Relaxed point defects in GeSSe (I212121)

Each is one defect in a periodic cell, named by the atoms that it adds and removes. Nearby atoms may have rearranged, and its site needn't be the most stable one. Unless it was free, the lattice is the bulk crystal's, which may come from another functional.

One interstitial Ge atom (Ge17S16Se16, charge +1, atomic moments summing to 0.7 μB), loosely relaxed in r2SCAN:
49
Lattice="0 11.4412 0 11.8607 0 0 5.9303 5.7206 -9.2903" pbc="T T T"
Se 13.358 5.717 -9.211
Se 16.369 8.636 -9.169
Se 16.22 14.279 -9.14
Ge 11.653 7.006 -8.217
Ge 6.024 12.948 -8.097
Ge 11.742 12.87 -8.134
Ge 6.114 7.21 -8.039
Ge 14.963 10.044 -7.136
S 10.389 11.42 -7.085
S 10.395 5.623 -7.004
S 4.752 5.787 -6.979
S 7.453 8.633 -7.01
S 13.033 14.279 -6.979
S 7.33 14.411 -7.014
S 12.817 8.428 -6.924
S 5.024 11.577 -6.612
Ge 11.623 10.02 -5.865
Ge 5.99 4.319 -5.819
Ge 11.758 4.276 -5.823
Ge 6.275 9.915 -5.493
Se 4.008 8.531 -5.051
Se 13.314 11.382 -4.873
Se 4.445 2.917 -4.711
Se 13.259 5.72 -4.711
Se 10.332 2.869 -4.575
Se 7.751 11.623 -4.57
Se 7.394 5.718 -4.54
Se 10.355 8.657 -4.463
Ge 2.92 4.313 -3.57
Ge 2.823 9.922 -3.556
Ge 8.903 4.317 -3.384
Ge 8.989 10.161 -3.264
S 1.638 2.845 -2.457
S 4.195 11.367 -2.536
S 4.195 5.76 -2.428
S 10.2 5.775 -2.273
S 1.537 8.597 -2.305
S 7.614 2.927 -2.179
S 7.609 8.692 -2.247
S 10.292 11.519 -2.04
Ge 2.934 1.39 -1.367
Ge 2.899 7.155 -1.261
Ge 8.879 7.197 -1.157
Ge 8.878 1.484 -1.046
Se 4.432 2.777 -0.197
Se 7.317 5.76 -0.065
Se 4.396 8.555 -0.086
Se 1.466 11.49 -0.107
Se 1.446 5.752 -0.043

S in place of one Ge atom (Ge15S17Se16, charge +2), loosely relaxed in r2SCAN:
48
Lattice="0 11.4412 0 11.8607 0 0 5.9303 5.7206 -9.2903" pbc="T T T"
Se 13.308 11.523 -9.27
Se 10.187 8.333 -9.236
Se 16.247 14.388 -9.218
Se 16.191 8.377 -9.122
Se 10.384 14.381 -9.075
S 5.882 7.092 -8.085
Ge 11.831 7.05 -8.098
Ge 5.877 12.969 -8.074
Ge 11.895 12.909 -7.997
S 7.066 8.481 -7.148
S 13.135 8.551 -7.073
S 10.542 11.434 -6.978
S 4.582 11.467 -7.012
S 10.539 5.687 -6.883
S 4.699 5.87 -6.891
S 7.235 14.34 -6.921
S 13.168 14.335 -6.821
Ge 5.857 10.011 -5.913
Ge 11.835 9.955 -5.91
Ge 6.02 4.339 -5.739
Ge 11.836 4.297 -5.7
Se 7.525 11.306 -4.882
Se 4.394 8.542 -4.781
Se 13.315 11.446 -4.798
Se 4.373 3.028 -4.701
Se 10.447 8.525 -4.646
Se 10.359 2.865 -4.526
Se 7.43 5.731 -4.493
Se 13.261 5.749 -4.485
Ge 3.105 10.186 -3.732
Ge 8.909 9.919 -3.532
Ge 2.933 4.357 -3.362
Ge 8.943 4.305 -3.328
S 4.537 11.535 -2.739
S 10.163 11.434 -2.434
S 1.733 2.749 -2.328
S 4.221 5.886 -2.284
S 7.578 8.595 -2.335
S 10.215 5.781 -2.223
S 1.818 9.11 -2.074
S 7.658 2.97 -2.034
Ge 3.124 1.205 -1.443
Ge 8.83 1.258 -1.191
Ge 8.88 7.21 -1.13
Ge 3.031 7.252 -0.983
Se 1.625 10.843 -0.653
Se 1.381 5.86 -0.068
Se 7.317 11.325 -0.038

S in place of one Ge atom (Ge15S17Se16, charge +1, atomic moments summing to 0.7 μB), loosely relaxed in r2SCAN:
48
Lattice="0 11.4412 0 11.8607 0 0 5.9303 5.7206 -9.2903" pbc="T T T"
Se 16.251 14.308 -9.26
Se 10.209 8.389 -9.194
Se 13.312 11.474 -9.219
Se 10.406 14.343 -9.057
Ge 11.873 7.108 -8.081
Ge 5.861 12.895 -8.077
S 6.107 7.054 -8.046
Ge 11.905 12.877 -7.963
S 4.798 5.829 -7.036
S 13.149 8.61 -7.015
S 4.578 11.384 -7.027
S 10.584 5.722 -6.892
S 7.189 8.355 -6.907
S 10.552 11.447 -6.885
S 7.215 14.254 -6.92
S 13.189 14.346 -6.847
Ge 5.869 9.939 -5.912
Ge 5.993 4.327 -5.818
Ge 11.841 9.962 -5.811
Ge 11.857 4.305 -5.716
Se 7.452 11.277 -4.806
Se 4.418 3.014 -4.655
Se 7.48 5.747 -4.69
Se 4.361 8.537 -4.729
Se 13.307 11.458 -4.689
Se 10.361 2.866 -4.597
Se 10.422 8.535 -4.575
Se 13.29 5.742 -4.49
Ge 3.109 10.184 -3.641
Ge 8.829 4.262 -3.458
Ge 8.88 9.942 -3.456
Ge 2.956 4.349 -3.357
S 4.516 11.554 -2.634
S 7.423 2.809 -2.51
S 10.1 11.463 -2.378
S 1.738 2.783 -2.284
S 4.232 5.898 -2.285
S 7.534 8.555 -2.32
S 10.109 5.657 -2.224
S 1.834 9.117 -1.991
Ge 3.097 1.238 -1.345
Ge 8.783 1.507 -1.292
Ge 8.834 7.159 -1.145
Ge 3.029 7.243 -0.97
Se 1.605 10.903 -0.506
Se 10.233 3.013 -0.308
Se 1.398 5.817 -0.067
Se 7.423 0.036 -0.012

Se in place of one Ge atom (Ge15S16Se17, charge +2), loosely relaxed in r2SCAN:
48
Lattice="0 11.4412 0 11.8607 0 0 5.9303 5.7206 -9.2903" pbc="T T T"
Se 7.41 11.498 -9.283
Se 13.507 5.923 -9.242
Se 10.203 8.4 -9.188
Se 13.277 11.408 -9.101
Se 10.435 14.337 -9.062
Se 5.881 7.121 -8.273
Ge 11.88 7.166 -8.057
Ge 5.938 12.857 -8.026
Ge 11.892 12.888 -7.906
S 4.622 5.736 -7.062
S 7.137 8.432 -7.029
S 13.156 8.637 -6.958
S 10.614 5.731 -6.912
S 4.605 11.436 -6.93
S 7.232 14.304 -6.92
S 10.55 11.454 -6.82
S 13.225 14.358 -6.848
Ge 5.945 4.366 -5.876
Ge 5.877 9.926 -5.879
Ge 11.882 4.313 -5.736
Ge 11.868 9.993 -5.744
Se 7.504 5.809 -4.81
Se 4.382 8.514 -4.715
Se 7.469 11.231 -4.74
Se 10.351 14.261 -4.701
Se 4.438 3.035 -4.645
Se 13.358 11.467 -4.647
Se 10.481 8.548 -4.473
Se 13.242 5.736 -4.428
Ge 8.7 4.141 -3.687
Ge 3.144 10.159 -3.611
Ge 8.922 9.94 -3.38
Ge 2.96 4.353 -3.345
S 7.287 2.775 -2.664
S 4.543 11.529 -2.583
S 1.76 2.769 -2.283
S 4.25 5.886 -2.282
S 7.627 8.445 -2.284
S 10.101 11.561 -2.339
S 10 5.231 -2.056
S 1.851 9.07 -1.995
Ge 8.732 1.659 -1.405
Ge 3.1 1.218 -1.327
Ge 8.819 7.068 -0.991
Ge 3.053 7.234 -0.967
Se 10.248 3.446 -0.612
Se 1.55 10.899 -0.542
Se 10.41 8.491 -0.02

Se in place of one Ge atom (Ge15S16Se17, charge +1, atomic moments summing to 0.7 μB), loosely relaxed in r2SCAN:
48
Lattice="0 11.4412 0 11.8607 0 0 5.9303 5.7206 -9.2903" pbc="T T T"
Se 13.341 5.768 -9.289
Se 7.422 11.445 -9.286
Se 13.328 11.454 -9.273
Se 10.378 8.56 -9.249
Se 10.386 14.268 -9.242
Se 5.914 7.15 -8.206
Ge 11.877 7.159 -8.068
Ge 5.929 12.863 -8.132
Ge 11.876 12.868 -8.056
S 4.63 5.707 -6.99
S 7.204 8.557 -7.025
S 4.622 11.44 -6.985
S 7.218 14.308 -6.993
S 10.571 5.737 -6.934
S 13.181 8.587 -6.942
S 10.582 11.442 -6.914
S 13.173 14.319 -6.941
Ge 5.942 4.265 -5.819
Ge 11.867 4.3 -5.804
Ge 5.89 10.019 -5.829
Ge 11.883 10.003 -5.791
Se 10.359 2.89 -4.655
Se 7.386 5.727 -4.675
Se 7.48 11.374 -4.749
Se 4.378 14.333 -4.712
Se 13.319 5.711 -4.581
Se 4.468 8.567 -4.649
Se 10.413 8.58 -4.597
Se 13.364 11.407 -4.604
Ge 8.862 4.3 -3.5
Ge 3 9.994 -3.455
Ge 2.959 4.302 -3.43
Ge 8.918 9.989 -3.445
S 7.488 2.881 -2.434
S 10.145 11.52 -2.352
S 1.701 2.813 -2.31
S 4.29 5.703 -2.301
S 10.142 5.71 -2.313
S 1.713 8.595 -2.273
S 7.58 8.604 -2.306
S 4.339 11.415 -2.342
Ge 8.785 1.489 -1.257
Ge 3.057 1.415 -1.204
Ge 3.002 7.138 -1.154
Ge 8.861 7.154 -1.17
Se 10.189 3.025 -0.135
Se 10.371 8.552 -0.01
Se 1.636 11.351 -0.004

Ge in place of one S atom (Ge17S15Se16, charge -2), loosely relaxed in r2SCAN:
48
Lattice="0 11.4412 0 11.8607 0 0 5.9303 5.7206 -9.2903" pbc="T T T"
Se 16.312 14.313 -9.254
Se 16.329 8.653 -9.212
Se 7.398 11.461 -9.19
Se 13.384 11.503 -9.229
Se 10.396 14.231 -9.14
Ge 11.892 7.11 -8.274
Ge 5.96 7.256 -8.08
Ge 11.881 12.792 -7.95
Ge 5.902 12.903 -8.048
S 13.291 8.662 -7.423
S 4.687 5.778 -6.955
S 7.245 14.342 -6.956
Ge 10.169 6.002 -6.921
S 7.231 8.653 -6.876
S 10.571 11.289 -6.906
S 4.601 11.486 -6.909
S 13.126 14.236 -6.796
Ge 11.863 9.613 -6.044
Ge 5.976 4.346 -5.811
Ge 11.772 4.381 -5.841
Ge 5.92 10.091 -5.724
Se 10.445 7.867 -5.267
Se 4.377 8.577 -4.707
Se 4.498 2.947 -4.623
Se 7.453 5.715 -4.578
Se 13.374 5.749 -4.64
Se 13.069 11.094 -4.604
Se 10.468 2.889 -4.469
Se 7.245 11.453 -4.42
Ge 9.132 9.989 -3.661
Ge 2.966 4.356 -3.482
Ge 2.894 9.914 -3.461
Ge 8.951 4.289 -3.379
S 1.646 2.865 -2.445
S 4.17 11.416 -2.409
S 4.263 5.747 -2.261
S 7.65 8.676 -2.323
S 10.245 11.564 -2.315
S 7.627 2.938 -2.214
S 10.192 5.778 -2.243
S 1.66 8.55 -2.18
Ge 2.962 1.496 -1.274
Ge 8.97 1.453 -1.164
Ge 8.844 7.243 -1.188
Ge 2.98 7.13 -1.072
Se 4.596 2.867 -0.345
Se 7.479 11.422 -0.105
Se 1.476 0.125 -0.029

Ge in place of one S atom (Ge17S15Se16, charge -3, atomic moments summing to 0.7 μB), loosely relaxed in r2SCAN:
48
Lattice="0 11.4412 0 11.8607 0 0 5.9303 5.7206 -9.2903" pbc="T T T"
Se 16.271 8.639 -9.229
Se 7.425 11.485 -9.247
Se 13.374 11.464 -9.184
Se 10.414 14.262 -9.246
Se 16.303 14.282 -9.244
Ge 11.879 7.177 -8.173
Ge 5.906 7.231 -8.11
Ge 5.936 12.899 -8.061
Ge 11.835 12.787 -7.966
S 13.221 8.7 -7.243
Ge 10.145 5.862 -7.048
S 7.203 8.64 -6.958
S 4.673 5.758 -6.943
S 4.646 11.482 -6.919
S 7.251 14.334 -6.944
S 13.121 14.261 -6.878
S 10.583 11.364 -6.844
Ge 11.761 4.366 -5.889
Ge 5.948 4.308 -5.786
Ge 11.793 9.643 -5.734
Ge 5.952 10.066 -5.742
Se 10.229 7.603 -5.371
Se 13.414 11.37 -4.712
Se 4.435 2.897 -4.637
Se 7.466 5.713 -4.639
Se 13.341 5.721 -4.647
Se 4.454 8.61 -4.614
Se 10.484 2.897 -4.459
Se 7.387 11.378 -4.506
Ge 9.182 9.832 -3.65
Ge 2.953 4.357 -3.485
Ge 2.972 10.066 -3.467
Ge 8.953 4.301 -3.395
S 1.662 2.892 -2.388
S 10.221 11.524 -2.352
S 7.612 2.929 -2.274
S 4.255 5.775 -2.309
S 1.687 8.621 -2.289
S 7.634 8.646 -2.269
S 10.18 5.742 -2.185
S 4.271 11.428 -2.249
Ge 8.953 1.438 -1.212
Ge 2.985 1.515 -1.222
Ge 2.967 7.192 -1.147
Ge 8.816 7.198 -1.146
Se 4.526 2.93 -0.214
Se 1.424 0.124 -0.071
Se 7.436 11.499 -0.098

Ge in place of one Se atom (Ge17S16Se15, charge -2), relaxed in r2SCAN:
48
Lattice="0 11.4412 0 11.8607 0 0 5.9303 5.7206 -9.2903" pbc="T T T"
Se 7.333 11.664 -9.282
Se 16.283 14.332 -9.259
Se 16.532 8.291 -9.218
Se 13.544 11.414 -9.188
Se 9.462 15.038 -9.142
Ge 11.761 13.018 -8.49
Ge 6.237 6.799 -8.05
Ge 11.913 7.095 -8.15
Ge 5.846 12.947 -7.996
S 10.58 11.433 -7.185
S 7.294 8.58 -7.002
S 13.156 8.582 -7.039
S 13.173 14.255 -6.991
S 10.672 5.74 -6.868
S 4.623 11.443 -6.902
S 4.656 5.774 -6.74
S 7.108 14.318 -6.747
Ge 11.786 10.051 -5.998
Ge 5.996 9.976 -5.878
Ge 11.98 4.216 -5.826
Ge 5.869 4.338 -5.601
Se 13.32 11.468 -4.878
Se 4.429 8.58 -4.788
Se 10.383 8.574 -4.731
Se 10.412 14.293 -4.664
Se 13.341 5.704 -4.57
Se 7.437 11.391 -4.625
Se 7.488 5.685 -4.52
Se 4.495 2.997 -4.277
Ge 2.956 10.073 -3.718
Ge 8.934 9.954 -3.503
Ge 9.017 4.263 -3.396
Ge 2.943 4.428 -3.216
S 13.369 8.673 -2.692
S 4.274 11.531 -2.7
S 10.249 11.368 -2.359
S 10.322 5.74 -2.335
S 7.667 8.535 -2.315
S 7.743 2.833 -2.227
S 1.699 2.924 -2.136
S 4.137 6.036 -2.102
Ge 2.918 1.184 -1.232
Ge 8.955 7.082 -1.152
Ge 2.716 7.542 -1.159
Ge 9.019 1.349 -1.126
Ge 1.399 10.751 -0.428
Se 4.445 2.656 -0.079
Se 7.475 11.377 -0.004

Ge in place of one Se atom (Ge17S16Se15, charge -1, atomic moments summing to 0.4 μB), relaxed in r2SCAN:
48
Lattice="0 11.4412 0 11.8607 0 0 5.9303 5.7206 -9.2903" pbc="T T T"
Se 16.286 8.502 -9.219
Se 10.34 14.308 -9.237
Ge 6.003 6.977 -8.183
Ge 11.851 7.161 -8.144
Ge 5.909 12.903 -8.092
Ge 11.863 12.902 -8.089
S 7.225 8.576 -7.068
S 10.559 5.741 -6.962
S 13.159 8.576 -6.988
S 10.566 11.448 -6.981
S 4.63 11.461 -6.969
S 13.158 14.337 -6.952
S 7.167 14.344 -6.919
S 4.572 5.801 -6.826
Ge 5.974 9.985 -5.91
Ge 11.876 10.014 -5.853
Ge 5.844 4.332 -5.777
Ge 11.86 4.326 -5.81
Se 4.445 8.602 -4.745
Se 10.382 8.613 -4.666
Se 7.425 11.425 -4.694
Se 13.346 11.418 -4.663
Se 10.382 2.899 -4.639
Se 7.411 5.706 -4.638
Se 13.35 5.713 -4.622
Se 4.455 2.892 -4.542
Ge 8.886 4.297 -3.454
Ge 8.901 10.034 -3.496
Ge 3.064 10.056 -3.522
Ge 2.936 4.286 -3.387
S 4.331 11.545 -2.492
S 1.724 8.645 -2.372
S 7.599 2.863 -2.32
S 10.184 5.74 -2.322
S 4.261 5.769 -2.312
S 7.595 8.612 -2.345
S 10.192 11.457 -2.342
S 1.677 2.884 -2.234
Ge 8.906 1.442 -1.168
Ge 2.96 7.192 -1.191
Ge 8.892 7.187 -1.204
Ge 2.909 1.282 -1.128
Se 4.475 2.799 -0.078
Se 7.406 0.017 -0.019
Se 1.458 5.795 -0.014
Se 7.411 5.787 -0.008
Se 10.377 8.591 -0.018
Ge 1.513 11.011 0.001

Ge in place of one Se atom (Ge17S16Se15, charge -3, atomic moments summing to 0.7 μB), loosely relaxed in r2SCAN:
48
Lattice="0 11.4412 0 11.8607 0 0 5.9303 5.7206 -9.2903" pbc="T T T"
Se 16.316 14.311 -9.28
Se 16.508 8.303 -9.202
Se 13.444 11.51 -9.169
Se 13.382 17.088 -9.24
Se 9.373 15.459 -8.946
Ge 11.602 13.042 -8.474
Ge 6.237 6.806 -8.071
Ge 11.868 7.096 -8.12
Ge 5.933 12.894 -8.08
S 10.52 11.398 -7.17
S 13.147 8.622 -7.098
S 7.331 8.562 -7.028
S 4.664 11.387 -7.014
S 13.056 14.285 -7.022
S 4.679 5.76 -6.755
S 7.127 14.254 -6.764
S 10.666 5.888 -6.67
Ge 11.805 10.068 -6
Ge 6.002 9.95 -5.926
Ge 11.949 4.258 -5.776
Ge 5.851 4.254 -5.643
Se 13.353 11.477 -4.91
Se 4.448 8.582 -4.8
Se 10.425 8.616 -4.677
Se 7.437 11.389 -4.67
Se 10.393 2.858 -4.622
Se 4.429 2.838 -4.48
Se 7.427 5.622 -4.503
Se 13.384 5.654 -4.547
Ge 2.955 10.055 -3.719
Ge 8.908 9.968 -3.501
Ge 8.976 4.249 -3.359
Ge 3.013 4.319 -3.26
S 4.266 11.54 -2.732
S 13.526 8.63 -2.625
S 10.273 5.725 -2.279
S 7.626 8.533 -2.342
S 10.198 11.379 -2.332
S 7.696 2.832 -2.18
S 1.668 2.881 -2.212
S 4.24 5.791 -2.181
Ge 2.86 1.16 -1.283
Ge 8.979 1.353 -1.082
Ge 8.917 7.119 -1.141
Ge 3.142 7.672 -1.043
Ge 1.362 10.777 -0.426
Se 4.395 2.606 -0.089
Se 1.589 6.034 -0.043
